Relaxed crystal structures

GeCl3 (R-3), relaxed in r2SCAN+D4:
{"group": "R-3", "cell": {"a": 6.323, "c": 21.146}, "sites": [["Ge", "6c", 0, 0, 0.5574], ["Cl", "18f", 0.0057, 0.3202, 0.591]]}

SbCl3 (R-3), relaxed in r2SCAN+D4:
{"group": "R-3", "cell": {"a": 7.356, "c": 17.77}, "sites": [["Sb", "6c", 0, 0, 0.1642], ["Cl", "18f", 0.0766, 0.3789, 0.5764]]}

PCl3 (R-3), relaxed in r2SCAN+D4:
{"group": "R-3", "cell": {"a": 6.184, "c": 21.814}, "sites": [["P", "6c", 0, 0, 0.1202], ["Cl", "18f", 0.0426, 0.3645, 0.5895]]}
